Relaxed structures from a DFT study of atomic N adsorbed on bare Ir(111)

They can include metastable forms and reference structures, such as a clean host or a free molecule. Learned potentials proposed many of the starting structures, and made any amorphous part.

A slab (Ir64N), relaxed in rev-vdW-DF2 with the first 32 atoms held:
65
Lattice="10.9141 0 0 -5.4571 9.4519 0 0 0 24.156" pbc="T T F"
Ir 0 1.575 5.033
Ir 2.729 1.575 5.033
Ir 5.457 1.575 5.033
Ir 8.186 1.575 5.033
Ir -1.364 3.938 5.033
Ir 1.364 3.938 5.033
Ir 4.092 3.938 5.033
Ir 6.821 3.938 5.033
Ir -2.729 6.302 5.033
Ir 0 6.302 5.033
Ir 2.729 6.302 5.033
Ir 5.457 6.302 5.033
Ir -4.092 8.664 5.033
Ir -1.364 8.664 5.033
Ir 1.364 8.664 5.033
Ir 4.092 8.664 5.033
Ir 1.364 0.788 7.26
Ir 4.092 0.788 7.26
Ir 6.821 0.788 7.26
Ir 9.55 0.788 7.26
Ir 0 3.15 7.26
Ir 2.729 3.15 7.26
Ir 5.457 3.15 7.26
Ir 8.186 3.15 7.26
Ir -1.364 5.514 7.26
Ir 1.364 5.514 7.26
Ir 4.092 5.514 7.26
Ir 6.821 5.514 7.26
Ir -2.729 7.877 7.26
Ir 0 7.877 7.26
Ir 2.729 7.877 7.26
Ir 5.457 7.877 7.26
Ir 5.457 0 9.448
Ir 8.19 -0.001 9.44
Ir 1.37 2.359 9.447
Ir 4.099 2.36 9.45
Ir -2.725 4.724 9.421
Ir 1.367 7.086 9.44
Ir 4.096 7.087 9.44
Ir -2.723 9.448 9.449
Ir 0.007 -0.001 9.453
Ir -1.363 2.368 9.462
Ir 6.836 2.369 9.462
Ir -0.004 4.722 9.461
Ir 2.733 4.721 9.453
Ir 5.472 4.726 9.463
Ir -4.085 7.076 9.463
Ir -1.363 7.073 9.462
Ir 8.189 1.519 11.637
Ir 0.008 1.573 11.642
Ir 2.733 1.573 11.641
Ir 5.459 1.576 11.639
Ir 1.37 3.933 11.642
Ir 4.092 3.929 11.642
Ir 0.05 6.327 11.637
Ir 2.728 6.302 11.635
Ir 5.404 6.332 11.636
Ir -4.086 8.669 11.642
Ir -1.364 8.662 11.639
Ir 1.363 8.665 11.633
Ir 4.091 8.664 11.636
Ir -1.3 3.901 11.713
Ir 6.762 3.9 11.716
Ir -2.725 6.372 11.716
N -2.729 4.727 12.759

A slab (Ir64N), relaxed in vdW-DF2 with the first 32 atoms held:
65
Lattice="11.2731 0 0 -5.6365 9.7628 0 0 0 24.9504" pbc="T T F"
Ir 0 1.627 5.198
Ir 2.818 1.627 5.198
Ir 5.637 1.627 5.198
Ir 8.455 1.627 5.198
Ir -1.409 4.068 5.198
Ir 1.409 4.068 5.198
Ir 4.227 4.068 5.198
Ir 7.045 4.068 5.198
Ir -2.818 6.509 5.198
Ir 0 6.509 5.198
Ir 2.818 6.509 5.198
Ir 5.637 6.509 5.198
Ir -4.227 8.949 5.198
Ir -1.409 8.949 5.198
Ir 1.409 8.949 5.198
Ir 4.227 8.949 5.198
Ir 1.409 0.814 7.499
Ir 4.227 0.814 7.499
Ir 7.045 0.814 7.499
Ir 9.864 0.814 7.499
Ir 0 3.254 7.499
Ir 2.818 3.254 7.499
Ir 5.637 3.254 7.499
Ir 8.455 3.254 7.499
Ir -1.409 5.695 7.499
Ir 1.409 5.695 7.499
Ir 4.227 5.695 7.499
Ir 7.045 5.695 7.499
Ir -2.818 8.136 7.499
Ir 0 8.136 7.499
Ir 2.818 8.136 7.499
Ir 5.637 8.136 7.499
Ir 8.455 0.002 9.743
Ir -2.817 4.882 9.718
Ir 1.407 7.321 9.743
Ir 4.228 7.321 9.743
Ir 0.005 0.002 9.76
Ir 5.631 0.003 9.755
Ir 1.412 2.439 9.752
Ir 4.231 2.44 9.755
Ir -1.411 2.451 9.771
Ir 7.06 2.452 9.772
Ir -0.01 4.877 9.77
Ir 2.82 4.876 9.76
Ir 5.652 4.883 9.771
Ir -1.412 7.304 9.772
Ir 7.052 7.308 9.771
Ir -2.816 9.76 9.754
Ir 0.005 1.626 12.024
Ir 2.82 1.626 12.023
Ir 5.635 1.63 12.022
Ir 8.456 1.555 12.019
Ir 1.412 4.064 12.024
Ir 4.224 4.059 12.025
Ir 0.062 6.544 12.019
Ir 2.815 6.512 12.014
Ir 5.564 6.55 12.017
Ir -1.413 8.949 12.022
Ir -4.222 8.956 12.025
Ir 1.403 8.953 12.014
Ir 4.222 8.951 12.016
Ir -1.331 4.022 12.109
Ir 6.967 4.021 12.113
Ir -2.817 6.6 12.113
N 8.452 4.883 13.1

A slab (Ir64N), relaxed in RPBE with the first 32 atoms held:
65
Lattice="10.9911 0 0 -5.4956 9.5186 0 0 0 24.3264" pbc="T T F"
Ir 0 1.586 5.068
Ir 2.748 1.586 5.068
Ir 5.496 1.586 5.068
Ir 8.244 1.586 5.068
Ir -1.373 3.966 5.068
Ir 1.373 3.966 5.068
Ir 4.121 3.966 5.068
Ir 6.869 3.966 5.068
Ir -2.748 6.346 5.068
Ir 0 6.346 5.068
Ir 2.748 6.346 5.068
Ir 5.496 6.346 5.068
Ir -4.121 8.725 5.068
Ir -1.373 8.725 5.068
Ir 1.373 8.725 5.068
Ir 4.121 8.725 5.068
Ir 1.373 0.794 7.311
Ir 4.121 0.794 7.311
Ir 6.869 0.794 7.311
Ir 9.617 0.794 7.311
Ir 0 3.173 7.311
Ir 2.748 3.173 7.311
Ir 5.496 3.173 7.311
Ir 8.244 3.173 7.311
Ir -1.373 5.553 7.311
Ir 1.373 5.553 7.311
Ir 4.121 5.553 7.311
Ir 6.869 5.553 7.311
Ir -2.748 7.932 7.311
Ir 0 7.932 7.311
Ir 2.748 7.932 7.311
Ir 5.496 7.932 7.311
Ir 0.007 -0.001 9.517
Ir 5.495 0 9.511
Ir 8.248 -0.001 9.503
Ir -1.373 2.385 9.526
Ir 1.38 2.376 9.511
Ir 4.128 2.377 9.514
Ir 6.885 2.386 9.526
Ir -2.744 4.758 9.48
Ir -0.004 4.755 9.525
Ir 2.752 4.753 9.517
Ir 5.512 4.76 9.526
Ir -4.114 7.125 9.526
Ir -1.372 7.122 9.526
Ir 1.377 7.136 9.503
Ir 4.126 7.136 9.503
Ir -2.742 9.514 9.512
Ir 8.248 1.526 11.714
Ir 0.007 1.586 11.72
Ir 2.752 1.584 11.719
Ir 5.498 1.589 11.718
Ir 1.378 3.96 11.72
Ir 4.123 3.956 11.721
Ir 2.748 6.347 11.713
Ir 0.054 6.373 11.714
Ir 5.439 6.378 11.714
Ir -4.113 8.729 11.721
Ir -1.375 8.722 11.718
Ir 1.372 8.726 11.712
Ir 4.12 8.725 11.714
Ir -1.314 3.931 11.796
Ir 6.815 3.93 11.799
Ir -2.743 6.411 11.799
N -2.748 4.76 12.851
